Relaxed point defects in Bi2Ga4O9 (Pbam)

Each is one defect in a periodic cell, named by the atoms that it adds and removes. Nearby atoms may have rearranged, and its site needn't be the most stable one. Unless it was free, the lattice is the bulk crystal's, which may come from another functional.

One Ga vacancy (Bi8Ga15O36, charge -3), loosely relaxed in r2SCAN:
59
Lattice="7.9643 0 5.9055 -7.9643 0 5.9055 0 -8.3118 5.9055" pbc="T T T"
Ga -0.124 -0.068 1.508
Ga 1.207 -2.783 2.93
O -1.091 -0.862 2.987
O -3.961 -0.042 3.289
Ga -0.053 -0.01 4.367
O 1.027 -1.756 4.476
O -2.728 -2.509 4.59
Bi -5.476 -1.392 5.734
O 6.721 -0.593 5.821
O -2.796 -4.778 5.95
O -1.214 -0.522 5.876
O 2.818 -3.579 5.965
Bi 1.261 -5.438 6.138
Bi -1.194 -2.708 6.109
Bi 2.468 -1.435 6.09
O 5.196 -2.437 7.29
O -6.953 -1.716 7.328
O 0.788 -1.673 7.251
O -1.42 -6.911 7.374
O 2.963 -5.843 7.404
Ga -3.915 -4.122 7.44
O -2.901 -2.382 7.396
Ga 4.053 -4.092 7.49
O 0.159 -4.671 7.929
Ga -1.192 -5.615 8.669
O 0.972 -7.549 8.83
Ga 2.705 -6.918 8.898
O 5.094 -5.009 8.892
O -2.835 -4.812 8.869
O -5.02 -3.403 8.873
O 3.307 -3.072 8.892
Ga 5.071 -1.531 8.928
Ga -2.853 -1.307 8.913
O -1.183 -0.556 8.861
Ga -5.116 -6.95 8.951
O 3.867 -8.305 9.139
O -1.063 -6.539 10.309
Ga -3.973 -4.157 10.329
Ga 4.066 -4.074 10.308
O 6.998 -6.509 10.403
O -4.847 -5.902 10.442
O 2.893 -5.762 10.356
O -2.927 -2.452 10.375
O 0.856 -1.693 10.443
Bi 5.255 -6.945 11.603
O 1.175 -7.683 11.742
Bi -2.661 -6.869 11.715
Bi -1.261 -2.745 11.717
O -2.78 -4.71 11.842
O -6.873 -7.669 11.899
Bi 1.406 -5.518 11.902
O 2.839 -3.568 11.869
O -1.006 -6.556 13.17
Ga -0.036 -8.272 13.323
O 3.024 -5.937 13.268
O 0.117 -4.215 14.447
Ga -1.117 -5.525 14.72
O 1.084 -7.506 14.751
Ga 0.014 -8.293 16.184

One Ga vacancy (Bi8Ga15O36, charge -2, atomic moments summing to 0.8 μB), loosely relaxed in r2SCAN:
59
Lattice="7.9643 0 5.9055 -7.9643 0 5.9055 0 -8.3118 5.9055" pbc="T T T"
Ga -0.042 -0.041 1.501
Ga 1.219 -2.776 2.932
O -1.016 -0.839 2.977
O 3.898 -0.004 3.169
O -2.923 -2.502 4.489
O 1.075 -1.712 4.451
Bi -5.446 -1.436 5.731
O -1.217 -0.504 5.843
O 6.735 -0.591 5.861
Bi 1.297 -5.474 6.035
O -2.771 -4.797 5.959
O 2.803 -3.574 5.979
Bi 2.482 -1.412 6.064
Bi -1.104 -2.788 6.184
O 0.755 -1.708 7.201
O -6.916 -1.702 7.337
O -1.307 -6.868 7.359
O 2.911 -5.796 7.426
O -2.837 -2.446 7.412
O 5.085 -2.426 7.37
Ga -3.92 -4.14 7.457
Ga 4.05 -4.136 7.455
O -0.111 -4.385 7.79
Ga -1.208 -5.544 8.653
O 1.001 -7.491 8.824
Ga -5.133 -6.938 8.945
Ga 2.748 -6.926 8.896
O 5.066 -4.995 8.884
O -2.922 -4.911 8.896
O -5.004 -3.374 8.88
Ga 5.191 -1.385 8.933
Ga -2.835 -1.331 8.908
O -1.164 -0.591 8.858
O 3.121 -3.203 8.954
O -3.918 -8.287 9.169
Ga -0.004 -8.291 10.275
O -1.015 -6.494 10.292
Ga -3.985 -4.149 10.338
Ga 0.031 -0.038 10.266
O 6.997 -6.545 10.384
O -4.98 -5.855 10.442
O 2.905 -5.792 10.377
Ga 4.078 -4.174 10.378
O -2.912 -2.456 10.394
O 0.858 -1.753 10.468
Bi 5.303 -6.989 11.655
Bi -2.594 -6.895 11.697
O 1.183 -7.683 11.758
O -2.791 -4.705 11.841
Bi -1.3 -2.738 11.789
O -6.826 -7.691 11.864
Bi 1.398 -5.517 11.901
O 2.849 -3.601 11.888
O -1.001 -6.553 13.18
Ga -0.046 -8.286 13.318
O 2.992 -5.926 13.277
O 0.09 -4.19 14.52
O 1.096 -7.569 14.744
Ga -1.133 -5.519 14.732

One Bi vacancy (Bi7Ga16O36, charge -3), loosely relaxed in r2SCAN:
59
Lattice="7.9643 0 5.9055 -7.9643 0 5.9055 0 -8.3118 5.9055" pbc="T T T"
Ga 1.164 -2.819 2.937
O -1.066 -0.728 2.914
O 3.89 -0.129 3.478
O -3.004 -2.305 4.459
O 0.956 -1.786 4.473
O -2.859 -4.649 5.903
O 2.841 -3.678 5.902
Bi -1.429 -2.698 5.902
Bi 2.612 -1.536 5.905
Bi -5.447 -1.26 5.904
O -1.159 -0.588 5.902
O 6.719 -0.537 5.903
O 5.02 -2.5 7.304
O -3.005 -2.303 7.344
O 0.955 -1.79 7.331
Ga 0.015 -8.191 7.389
O -1.07 -6.535 7.358
O 3.471 -6.155 7.411
Ga 3.962 -4.283 7.406
Ga -4.027 -4.09 7.41
O -6.915 -1.672 7.38
O 3.883 -0.136 8.332
Ga -5.111 -6.992 8.808
O -2.843 -4.738 8.766
O 2.889 -3.451 8.808
Ga 5.171 -1.359 8.756
O 1.078 -7.523 8.878
Ga 2.854 -6.991 8.904
Ga -1.183 -5.499 8.902
O 5.123 -4.735 8.942
O -5.073 -3.448 8.903
Ga 1.163 -2.821 8.869
O -1.066 -0.729 8.893
Ga -2.794 -1.358 8.954
O -0.001 -4.153 9.292
Ga -0.024 -8.287 10.294
O -4.493 -6.156 10.301
Ga -4.002 -4.283 10.305
Ga 3.938 -4.09 10.299
O 1.051 -1.672 10.329
O -1.09 -6.623 10.366
O 6.898 -6.533 10.353
O 2.939 -5.832 10.382
O -2.941 -2.503 10.404
O -6.806 -7.808 11.808
O 1.174 -7.734 11.808
Bi -2.825 -6.912 11.81
Bi 5.353 -6.871 11.804
Bi 1.332 -5.537 11.808
O -2.723 -4.759 11.808
O 2.745 -3.531 11.807
Bi -1.356 -2.765 11.809
O 2.939 -5.831 13.237
Ga -0.026 -8.288 13.323
O -1.091 -6.626 13.252
O 0.005 -4.155 14.324
O 1.076 -7.52 14.737
Ga -1.182 -5.499 14.714
Ga 0.016 -8.192 16.227

One Bi vacancy (Bi7Ga16O36, charge -2, atomic moments summing to 0.9 μB), loosely relaxed in r2SCAN:
59
Lattice="7.9643 0 5.9055 -7.9643 0 5.9055 0 -8.3118 5.9055" pbc="T T T"
Ga 1.154 -2.823 2.936
O -1.072 -0.712 2.907
O 3.875 -0.154 3.512
O -3.037 -2.302 4.447
O 0.925 -1.795 4.479
O -2.862 -4.63 5.903
O 2.86 -3.701 5.902
Bi -1.483 -2.699 5.903
Bi 2.59 -1.543 5.906
Bi -5.45 -1.252 5.904
O -1.248 -0.544 5.902
O 6.731 -0.516 5.903
O 5.038 -2.503 7.297
O 0.922 -1.797 7.327
Ga 0.027 -8.171 7.387
O -1.062 -6.519 7.357
O 3.553 -6.227 7.387
Ga 3.991 -4.257 7.399
Ga -4.041 -4.092 7.418
O -3.038 -2.3 7.357
O -6.905 -1.656 7.393
O 3.867 -0.161 8.296
Ga 5.171 -1.359 8.744
Ga -5.097 -7.021 8.801
O -2.854 -4.743 8.774
O 2.869 -3.487 8.787
O 1.075 -7.495 8.885
Ga 2.868 -7.021 8.91
Ga -1.182 -5.477 8.886
O 5.112 -4.739 8.935
O -5.093 -3.484 8.924
Ga 1.153 -2.823 8.871
O -1.071 -0.712 8.9
Ga -2.793 -1.358 8.966
O -0.009 -4.149 9.337
Ga -0.028 -8.306 10.279
O -4.412 -6.227 10.325
Ga -3.971 -4.256 10.311
Ga 3.924 -4.091 10.292
O 1.063 -1.653 10.317
O -1.111 -6.625 10.36
O 6.905 -6.517 10.354
O 2.95 -5.845 10.375
O -2.922 -2.505 10.41
O -6.788 -7.793 11.809
O 1.136 -7.762 11.808
Bi -2.757 -6.869 11.807
Bi 5.358 -6.862 11.806
Bi 1.349 -5.533 11.808
O -2.694 -4.749 11.808
O 2.729 -3.543 11.808
Bi -1.316 -2.738 11.809
O 2.947 -5.843 13.243
Ga -0.03 -8.305 13.337
O -1.115 -6.628 13.258
O -0.002 -4.154 14.28
O 1.073 -7.494 14.73
Ga -1.182 -5.478 14.729
Ga 0.029 -8.171 16.23

One interstitial O atom (Bi8Ga16O37, charge -2), loosely relaxed in r2SCAN:
61
Lattice="7.9643 0 5.9055 -7.9643 0 5.9055 0 -8.3118 5.9055" pbc="T T T"
Ga 1.169 -2.781 2.897
O -1.082 -0.726 2.924
O 1.021 -1.725 4.437
O -2.946 -2.448 4.483
Bi -5.346 -1.334 5.84
O -1.229 -0.537 5.838
O -2.815 -4.719 5.892
O 2.744 -3.559 5.896
Bi 2.596 -1.337 5.871
O 6.74 -0.539 5.881
Bi 1.327 -5.53 5.99
Bi -1.401 -2.751 5.989
O -0.964 -6.595 7.293
O 4.951 -2.347 7.329
O -6.926 -1.693 7.293
O 0.901 -1.682 7.294
Ga 0.014 -8.302 7.393
O 2.87 -5.795 7.415
Ga -3.976 -4.166 7.429
Ga 3.909 -4.113 7.427
O -2.94 -2.482 7.413
O -0.033 -4.138 8.455
O 1.143 -7.632 8.818
Ga 2.958 -7.157 8.822
Ga -1.177 -5.525 8.797
O 4.995 -4.876 8.844
O -5.066 -3.405 8.845
Ga 1.112 -2.754 8.799
Ga -3.024 -1.117 8.823
O -1.206 -0.652 8.818
Ga -5.21 -6.931 8.897
O -2.954 -5.001 8.869
O 2.888 -3.274 8.867
Ga 5.145 -1.344 8.897
O -4.012 -8.291 9.167
O 3.958 -8.28 10.049
Ga 0.007 -8.276 10.244
Ga -0.073 -0.003 10.241
O 6.878 -6.552 10.339
O 2.88 -5.806 10.295
Ga -4.008 -4.146 10.297
Ga 3.935 -4.134 10.296
O -2.959 -2.467 10.295
O 0.846 -1.771 10.349
O -0.91 -6.503 10.35
O -5.083 -5.834 10.393
O -6.802 -7.741 11.743
Bi -2.679 -6.94 11.74
O 1.156 -7.737 11.789
Bi 5.298 -6.946 11.768
Bi 1.375 -5.542 11.778
O -2.861 -4.688 11.843
O 2.791 -3.589 11.845
Bi -1.45 -2.731 11.775
O -1.107 -6.582 13.201
O 2.946 -5.928 13.235
Ga -0.083 -8.286 13.297
O -4.017 -8.299 13.435
O -0.037 -4.133 14.521
O 1.017 -7.55 14.732
Ga -1.237 -5.49 14.708

One interstitial O atom (Bi8Ga16O37, charge -1, atomic moments summing to 0.9 μB), loosely relaxed in r2SCAN:
61
Lattice="7.9643 0 5.9055 -7.9643 0 5.9055 0 -8.3118 5.9055" pbc="T T T"
Ga 1.161 -2.79 2.885
O -1.094 -0.726 2.919
O 0.993 -1.741 4.428
O -2.954 -2.457 4.486
Bi -5.378 -1.364 5.835
O -1.23 -0.542 5.842
O -2.813 -4.721 5.899
O 2.74 -3.56 5.903
Bi 2.563 -1.367 5.857
O 6.747 -0.534 5.868
Bi 1.33 -5.533 5.97
Bi -1.401 -2.746 5.967
O -1.005 -6.595 7.294
O 4.932 -2.338 7.334
O -6.946 -1.693 7.289
O 0.937 -1.685 7.294
Ga 0 -8.303 7.389
O 2.871 -5.79 7.396
Ga -3.981 -4.168 7.432
Ga 3.917 -4.111 7.432
O -2.931 -2.494 7.4
O -4.034 -0.005 7.678
O -0.033 -4.138 8.444
O 1.1 -7.601 8.821
Ga 2.872 -7.051 8.831
Ga -1.191 -5.505 8.797
O 4.993 -4.888 8.847
O -5.066 -3.395 8.845
Ga 1.125 -2.771 8.8
Ga -2.939 -1.223 8.833
O -1.163 -0.68 8.821
Ga -5.196 -6.935 8.906
O -2.961 -4.989 8.875
O 2.894 -3.288 8.871
Ga 5.132 -1.34 8.909
O -4.01 -8.29 9.237
O 3.974 -8.265 9.897
Ga -0.012 -8.286 10.244
O 6.911 -6.534 10.334
O 2.871 -5.801 10.314
Ga -4.013 -4.141 10.297
Ga 3.937 -4.138 10.297
O -2.959 -2.466 10.316
O -0.952 -6.505 10.353
O -5.079 -5.823 10.393
O 0.891 -1.766 10.352
Bi -2.649 -6.909 11.727
O -6.8 -7.736 11.751
O 1.15 -7.74 11.775
Bi 5.333 -6.917 11.752
Bi 1.381 -5.558 11.821
O -2.852 -4.686 11.84
O 2.784 -3.587 11.843
Bi -1.456 -2.715 11.816
O -1.094 -6.587 13.198
O 2.967 -5.938 13.238
Ga -0.069 -8.286 13.292
O -0.038 -4.136 14.454
O 1.03 -7.551 14.724
Ga -1.233 -5.486 14.697
Ga -0.048 -8.301 16.147

One interstitial Ga atom (Bi8Ga17O36, charge +3), loosely relaxed in r2SCAN:
61
Lattice="7.9643 0 5.9055 -7.9643 0 5.9055 0 -8.3118 5.9055" pbc="T T T"
Ga -0.011 -0.012 1.487
Ga 1.321 -2.673 2.92
O -1.06 -0.776 2.934
O -2.83 -2.582 4.428
O 1.013 -1.729 4.481
Bi -5.409 -1.447 5.784
O -2.764 -4.776 5.938
Bi -1.296 -2.737 5.924
Bi 2.561 -1.416 5.937
O 6.766 -0.556 5.877
O -1.208 -0.547 5.876
Bi 1.369 -5.518 5.981
O 2.756 -3.594 5.953
O -2.955 -2.424 7.236
O -1.035 -6.621 7.328
O 2.963 -5.898 7.349
O -6.924 -1.698 7.285
Ga -3.92 -4.158 7.431
Ga 3.987 -4.17 7.435
O 4.993 -2.436 7.401
O 0.977 -1.708 7.358
Ga -0.008 -0.009 7.367
O 0.186 -4.298 8.349
O -7.534 -4.267 8.638
O 1.03 -7.592 8.844
Ga -1.122 -5.475 8.797
Ga 1.224 -2.876 8.801
O -1.304 -0.647 8.839
O 4.049 -8.206 8.872
Ga -5.211 -6.973 8.946
Ga 2.658 -6.866 8.89
O 5.089 -5.101 8.855
O -2.847 -4.819 8.897
O 2.982 -3.422 8.908
O -4.846 -3.139 8.87
Ga -3.012 -1.64 8.868
Ga 5.165 -1.365 8.928
O -3.903 -8.236 9.3
O 6.72 -6.625 10.228
Ga -0.03 -8.302 10.281
O -0.985 -6.513 10.344
Ga 4.027 -4.198 10.338
Ga -3.976 -4.132 10.344
O 0.907 -1.834 10.327
Ga -0.002 -0.054 10.304
O 2.986 -5.911 10.431
O -4.989 -5.825 10.398
O -2.981 -2.409 10.508
Bi -2.737 -6.893 11.469
O -6.795 -7.747 11.755
O 1.161 -7.736 11.815
O -2.819 -4.731 11.833
O 2.82 -3.636 11.846
Bi 1.441 -5.544 11.907
Bi -1.377 -2.723 11.892
Bi 5.266 -6.918 11.993
O 3.039 -5.931 13.313
O -1.229 -6.625 13.351
Ga -2.339 -7.302 14.714
Ga -1.015 -5.214 14.734
O 1.003 -7.583 14.761

One interstitial Ga atom (Bi8Ga17O36, charge +1), loosely relaxed in r2SCAN:
61
Lattice="7.9643 0 5.9055 -7.9643 0 5.9055 0 -8.3118 5.9055" pbc="T T T"
O -1.035 -0.751 2.887
O -3.935 -0.009 3.462
O -2.85 -2.564 4.423
Ga -0.068 -0.038 4.396
O 0.963 -1.829 4.46
Bi -5.242 -1.412 5.789
Bi 1.317 -5.538 5.875
O -2.811 -4.815 5.935
O 2.824 -3.601 5.915
Bi -1.336 -2.835 5.9
O -1.25 -0.647 5.922
O 6.91 -0.466 5.884
Bi 2.48 -1.481 5.967
O -0.828 -6.452 7.276
O 3.011 -5.875 7.315
O -2.923 -2.511 7.304
O -6.731 -1.524 7.322
Ga 0.086 -8.244 7.401
Ga -3.981 -4.232 7.417
Ga 4.025 -4.171 7.417
O 5.012 -2.406 7.356
O 0.861 -1.907 7.36
Ga -0.068 -0.051 7.404
Ga -6.679 -2.687 8.732
Ga 2.737 -6.929 8.795
O -4.97 -3.337 8.843
Ga -2.878 -1.536 8.834
O 1.057 -7.559 8.923
Ga -5.127 -6.994 8.878
Ga -1.137 -5.537 8.888
O 5.174 -5.029 8.874
O -2.882 -4.917 8.869
O 2.98 -3.45 8.876
Ga 1.22 -2.886 8.934
Ga 5.192 -1.356 8.894
O -1.221 -0.579 8.979
O 0.064 -4.23 9.349
Ga 5.616 -7.196 9.367
O 7.531 -6.24 10.161
O -5.025 -5.832 10.342
Ga -3.96 -4.155 10.303
Ga 4.044 -4.244 10.31
O -1.083 -6.656 10.393
O 3.002 -5.966 10.371
O -3.009 -2.387 10.435
O 1.052 -1.725 10.386
Bi -2.746 -6.923 11.706
Bi 1.384 -5.556 11.732
O 1.083 -7.8 11.814
O -6.629 -7.7 11.779
O -2.759 -4.725 11.815
O 2.811 -3.632 11.784
Bi -1.332 -2.689 11.826
Bi 5.253 -7.024 12.041
O 2.914 -5.911 13.26
O -1.281 -6.723 13.445
O 0.07 -3.893 13.941
O -3.842 -8.218 14.491
O 1.179 -7.79 14.641
Ga -0.904 -5.22 14.592
Ga 0.184 -8.256 16.21

One interstitial Ga atom (Bi8Ga17O36, charge +2, atomic moments summing to 0.7 μB), loosely relaxed in r2SCAN:
61
Lattice="7.9643 0 5.9055 -7.9643 0 5.9055 0 -8.3118 5.9055" pbc="T T T"
O -1.03 -0.762 2.889
O -3.932 -0.009 3.403
O -2.822 -2.583 4.407
Ga -0.051 -0.046 4.392
O 0.979 -1.821 4.475
Bi -5.262 -1.405 5.792
Bi 1.388 -5.53 5.896
O -2.797 -4.786 5.93
O 2.821 -3.614 5.924
Bi -1.332 -2.813 5.912
O -1.235 -0.631 5.911
O 6.875 -0.48 5.886
Bi 2.501 -1.474 5.969
O -0.839 -6.453 7.296
O 2.969 -5.873 7.331
O -2.954 -2.47 7.275
O -6.759 -1.547 7.312
Ga 0.071 -8.254 7.4
Ga -3.974 -4.207 7.419
Ga 4.036 -4.174 7.413
O 5.037 -2.441 7.361
O 0.895 -1.861 7.384
Ga -0.042 -0.047 7.39
Ga 2.711 -6.911 8.835
Ga -6.656 -2.671 8.756
Ga -2.903 -1.571 8.848
O 1.051 -7.57 8.914
Ga -5.14 -6.996 8.873
Ga -1.11 -5.512 8.897
O 5.142 -5.095 8.863
O -2.848 -4.873 8.862
O 3.004 -3.438 8.872
O -4.938 -3.305 8.855
Ga 1.243 -2.885 8.93
Ga 5.2 -1.373 8.885
O -1.249 -0.596 8.946
O 0.134 -4.258 9.362
O 7.131 -6.412 10.184
O -4.991 -5.841 10.344
Ga -3.936 -4.152 10.306
Ga 4.039 -4.229 10.312
O -1.065 -6.655 10.378
O 3.014 -5.948 10.387
O 1.049 -1.706 10.362
O -2.993 -2.398 10.458
Bi -2.739 -6.94 11.628
O 1.113 -7.799 11.815
O -6.663 -7.698 11.766
Bi 1.398 -5.552 11.757
O -2.765 -4.747 11.812
O 2.807 -3.625 11.791
Bi -1.32 -2.695 11.831
Bi 5.278 -6.951 12.08
O 2.99 -5.937 13.245
O -1.276 -6.707 13.397
O 0.154 -3.966 14.032
O -3.853 -8.203 14.604
Ga -0.93 -5.212 14.613
O 1.097 -7.651 14.68
Ga -2.31 -7.21 15.039
Ga 0.134 -8.282 16.221

One interstitial Bi atom (Bi9Ga16O36, charge +5), loosely relaxed in r2SCAN:
61
Lattice="7.9643 0 5.9055 -7.9643 0 5.9055 0 -8.3118 5.9055" pbc="T T T"
Ga 0.013 -0.108 1.505
Ga -2.826 -1.294 3.019
O -1.042 -0.874 2.956
O -2.571 -2.729 4.32
Ga 0.014 -0.075 4.379
O 1.049 -1.797 4.503
Bi 1.347 -5.582 5.911
O 2.784 -3.597 5.927
Bi -5.38 -1.45 5.866
Bi 2.608 -1.423 5.881
O -1.135 -0.672 5.875
O 6.811 -0.688 5.916
O -2.791 -4.834 5.96
Bi -1.14 -2.821 6.138
Ga 3.924 -4.213 7.347
O -2.916 -2.442 7.276
O -6.932 -1.809 7.272
O 1.029 -1.756 7.331
Ga 0.088 -0.071 7.31
O -0.965 -6.687 7.392
O 2.944 -5.898 7.355
Ga -3.916 -4.18 7.448
O 5.364 -2.685 7.54
O 0.101 -4.179 8.381
O 1.113 -7.773 8.842
Ga -1.085 -5.488 8.811
O -7.846 -4.154 8.802
Ga 1.295 -2.873 8.808
Ga -6.636 -2.76 8.841
O -1.226 -0.622 8.844
O 4.182 -8.078 8.867
Ga -5.272 -6.967 8.919
Ga 2.64 -6.88 8.878
O 5.09 -4.997 8.864
O -2.843 -4.914 8.898
Ga 6.424 -3.603 8.879
O 3.083 -3.345 8.886
O -4.859 -3.209 8.86
Ga -2.945 -1.552 8.861
O -3.948 -8.25 9.224
O -0.906 -6.584 10.305
Ga -3.969 -4.16 10.314
O 0.964 -1.859 10.348
O 2.945 -5.891 10.396
O -5.019 -5.849 10.374
Ga 3.951 -4.221 10.411
Ga 0.07 -0.11 10.372
O -2.97 -2.408 10.47
O 6.843 -6.703 10.601
Bi -2.717 -6.937 11.345
Bi -1.232 -2.816 11.655
O -6.743 -7.8 11.797
O 1.239 -7.773 11.784
O -2.827 -4.79 11.796
Bi 1.396 -5.589 11.913
O 2.828 -3.631 11.854
Bi 5.261 -6.974 12.172
O -1.076 -6.675 12.981
O 2.997 -5.927 13.312
Bi -2.025 -6.897 14.726
O 0.969 -7.617 14.764

One interstitial Bi atom (Bi9Ga16O36, charge +3), loosely relaxed in r2SCAN:
61
Lattice="7.9643 0 5.9055 -7.9643 0 5.9055 0 -8.3118 5.9055" pbc="T T T"
Ga -0.097 -0.069 1.488
O -1.074 -0.754 3.021
Ga 1.286 -2.699 3.082
O 3.974 -0.034 3.274
O 0.213 -3.979 3.886
O -2.966 -2.441 4.5
O 1.188 -1.522 4.479
Bi -5.527 -1.502 5.85
O -2.759 -4.755 5.941
Bi -1.326 -2.652 5.943
O 6.688 -0.665 5.881
O -1.151 -0.378 5.937
O 2.754 -3.61 5.961
Bi 2.695 -1.391 5.952
Bi 1.361 -5.593 6.065
O -1.061 -6.656 7.233
O -2.979 -2.475 7.347
O 1.063 -1.699 7.307
O 3.036 -5.992 7.435
Ga -3.968 -4.195 7.446
Ga 3.978 -4.185 7.428
O 4.979 -2.46 7.382
O -7.044 -1.865 7.357
O 0.077 -4.17 8.155
Ga -1.085 -5.461 8.649
O -1.249 -0.627 8.715
O 0.995 -7.565 8.767
O 5.22 -4.931 8.846
Ga 1.207 -2.859 8.762
Ga -5.266 -6.95 8.854
O 2.943 -3.466 8.892
O -4.95 -3.325 8.895
Ga -2.911 -1.584 8.929
Ga 5.167 -1.393 8.889
O -3.793 -8.107 8.977
Ga 2.653 -6.978 8.993
O -2.902 -5.066 8.952
Ga 7.105 -5.198 9.128
O 6.635 -6.737 10.162
O -0.835 -6.403 10.249
Ga 0.049 -8.244 10.302
Ga 4.021 -4.162 10.345
Ga -0.115 -0.098 10.3
O -5.032 -5.905 10.394
O 3.036 -5.901 10.428
Ga -4.039 -4.149 10.363
O 0.807 -1.948 10.357
O -2.918 -2.544 10.455
Bi -2.851 -6.89 10.814
O -6.896 -7.841 11.777
O 1.286 -7.677 11.803
Bi 1.334 -5.502 11.818
O -2.866 -4.836 11.823
O 2.813 -3.636 11.841
Bi 5.219 -6.939 11.857
Bi -1.371 -2.844 11.898
Ga 0.181 -8.29 13.273
O 2.882 -5.844 13.301
O -0.483 -6.194 13.483
Bi -2.508 -7.098 13.887
O 1.116 -7.817 14.859

One interstitial Bi atom (Bi9Ga16O36, charge +4, atomic moments summing to 0.9 μB), loosely relaxed in r2SCAN:
61
Lattice="7.9643 0 5.9055 -7.9643 0 5.9055 0 -8.3118 5.9055" pbc="T T T"
Ga 0.011 -0.097 1.488
Ga -2.811 -1.261 3.02
O -1.023 -0.873 2.951
O 3.999 -0.002 3.095
O -2.584 -2.672 4.338
Ga 0.04 -0.078 4.371
O 1.113 -1.756 4.477
Bi -5.381 -1.438 5.827
Bi 1.359 -5.603 5.934
O 2.797 -3.603 5.945
Bi 2.636 -1.416 5.893
O -1.121 -0.662 5.858
O 6.804 -0.69 5.916
O -2.783 -4.818 5.952
Bi -1.143 -2.821 6.149
O -2.912 -2.471 7.279
O -6.893 -1.768 7.278
O 1.022 -1.755 7.303
Ga 0.087 -0.054 7.324
O -0.972 -6.676 7.361
O 2.962 -5.926 7.388
Ga -3.922 -4.207 7.447
Ga 3.923 -4.207 7.385
O 5.35 -2.634 7.542
O -0.002 -4.103 8.379
O 1.051 -7.688 8.822
Ga -1.103 -5.493 8.789
O -7.845 -4.091 8.805
Ga 1.252 -2.846 8.803
Ga -6.603 -2.741 8.83
O -1.219 -0.67 8.82
Ga -5.247 -6.961 8.931
Ga 2.655 -6.952 8.901
O -2.866 -4.959 8.906
O 5.076 -4.884 8.885
Ga 6.419 -3.566 8.898
O -4.85 -3.255 8.872
O 3.029 -3.327 8.893
Ga -2.927 -1.599 8.876
O -3.929 -8.234 9.27
O -0.874 -6.564 10.29
Ga -3.96 -4.189 10.337
Ga 0.021 -0.087 10.332
O 2.964 -5.902 10.388
O -5.03 -5.848 10.393
Ga 3.947 -4.205 10.398
O 0.929 -1.861 10.359
O 6.835 -6.721 10.506
O -2.936 -2.47 10.477
Bi -2.621 -6.939 11.398
Bi -1.219 -2.824 11.684
O -6.758 -7.802 11.775
O 1.266 -7.784 11.769
O -2.811 -4.791 11.834
Bi 1.39 -5.609 11.9
O 2.829 -3.627 11.85
Bi 5.299 -6.973 12.076
O -0.946 -6.654 12.99
O 2.981 -5.929 13.311
Bi -2.179 -6.92 14.641
O 1.031 -7.677 14.764

O in place of one Ga atom (Bi8Ga15O37, charge +1, atomic moments summing to 1.7 μB), loosely relaxed in r2SCAN:
60
Lattice="7.9643 0 5.9055 -7.9643 0 5.9055 0 -8.3118 5.9055" pbc="T T T"
Ga 1.169 -2.778 3.004
O -1.001 -0.873 2.988
O -0.039 -4.098 3.318
O 3.812 -0.105 3.332
O -3.058 -2.382 4.383
Ga 0.034 -0.074 4.444
O 1.149 -1.697 4.526
Bi 2.993 -1.376 5.596
Bi 1.41 -5.572 5.809
O 2.904 -3.571 5.801
Bi -1.471 -2.744 5.818
Bi -5.557 -1.411 5.759
O -2.841 -4.657 5.886
O -1.114 -0.596 5.994
O 6.693 -0.498 5.994
O 5.032 -2.446 7.246
O 2.956 -5.835 7.34
Ga 4.095 -4.142 7.269
O -3.033 -2.362 7.271
O -0.983 -6.503 7.375
Ga -4.043 -4.091 7.385
O 1.355 -1.966 7.415
O -6.951 -1.725 7.372
Ga -0.008 -8.291 7.48
O 1.523 -2.892 8.344
O 2.869 -3.09 8.658
Ga 5.187 -1.338 8.73
Ga 2.759 -6.949 8.848
O -2.879 -4.847 8.77
O 4.977 -4.831 8.828
Ga -2.834 -1.325 8.805
O -1.142 -0.622 8.791
O 1.008 -7.496 8.917
Ga 6.743 -5.433 8.932
O -5.049 -3.392 8.86
Ga -1.242 -5.632 8.991
O 0.01 -4.518 9.839
Ga -3.931 -4.219 10.223
O -4.935 -5.984 10.335
O 2.923 -5.805 10.308
Ga 3.967 -4.163 10.306
O -2.925 -2.404 10.346
O -1.233 -6.845 10.376
O 6.894 -6.565 10.407
O 0.688 -1.711 10.517
Bi 1.336 -5.52 11.71
O -2.756 -4.813 11.719
O 2.711 -3.588 11.718
Bi -1.202 -2.688 11.693
O -6.827 -7.704 11.854
O 1.204 -7.747 11.861
Bi -2.665 -6.96 11.916
Bi 5.342 -6.889 11.932
O 2.908 -5.791 13.209
Ga -0.034 -8.138 13.345
O -1.02 -6.451 13.269
O 4.151 -8.182 14.285
Ga 2.828 -6.979 14.649
O 1.111 -7.648 14.779
Ga -0.093 -8.284 16.2

O in place of one Ga atom (Bi8Ga15O37, charge +3, atomic moments summing to 1.7 μB), loosely relaxed in r2SCAN:
60
Lattice="7.9643 0 5.9055 -7.9643 0 5.9055 0 -8.3118 5.9055" pbc="T T T"
O -1.035 -0.763 2.939
Ga 1.17 -2.806 2.958
O -0.066 -4.098 3.278
O -3.058 -2.459 4.422
O 1.073 -1.677 4.461
Bi 1.334 -5.526 5.828
Bi -1.401 -2.696 5.808
O -2.721 -4.713 5.901
O 2.765 -3.543 5.89
Bi 2.622 -1.379 5.911
O -1.245 -0.522 5.853
O 6.791 -0.504 5.946
Bi -5.248 -1.385 6.007
O 0.756 -1.764 7.049
O -0.946 -6.515 7.315
O 2.876 -5.764 7.335
Ga 3.975 -4.169 7.317
O -2.952 -2.426 7.268
O -6.935 -1.745 7.321
Ga 0.061 -8.308 7.429
Ga -3.931 -4.16 7.425
O 4.837 -2.35 7.365
O -4.074 -0.035 8.274
Ga 2.811 -6.95 8.78
O 4.968 -4.829 8.805
O 1.198 -3.493 8.838
O -5.043 -3.387 8.795
Ga -2.841 -1.298 8.769
O 1.071 -7.534 8.865
Ga -5.14 -6.969 8.897
Ga -1.215 -5.641 8.89
O -2.772 -4.726 8.877
O 2.554 -3.402 8.905
Ga 5.169 -1.285 8.888
O -1.098 -0.716 8.859
O -3.829 -8.165 9.293
O 0.699 -4.685 9.276
Ga 0.017 -8.291 10.283
O 6.917 -6.584 10.346
O -5.024 -5.792 10.344
Ga 4.031 -4.237 10.343
Ga -4.012 -4.081 10.252
O -0.981 -6.557 10.434
O 3.093 -6.001 10.389
O -3.084 -2.256 10.38
O 0.848 -1.769 10.661
O 1.154 -7.754 11.836
O -6.751 -7.729 11.792
Bi -2.649 -6.906 11.781
Bi 5.391 -6.914 11.828
Bi 1.484 -5.607 11.807
O -2.815 -4.656 11.75
O 2.856 -3.639 11.787
Bi -1.505 -2.646 11.812
O -1.048 -6.523 13.247
Ga -0.079 -8.235 13.333
O 3.085 -5.936 13.255
O 1.135 -7.704 14.738
Ga -1.228 -5.455 14.765
Ga 0.001 -8.29 16.181
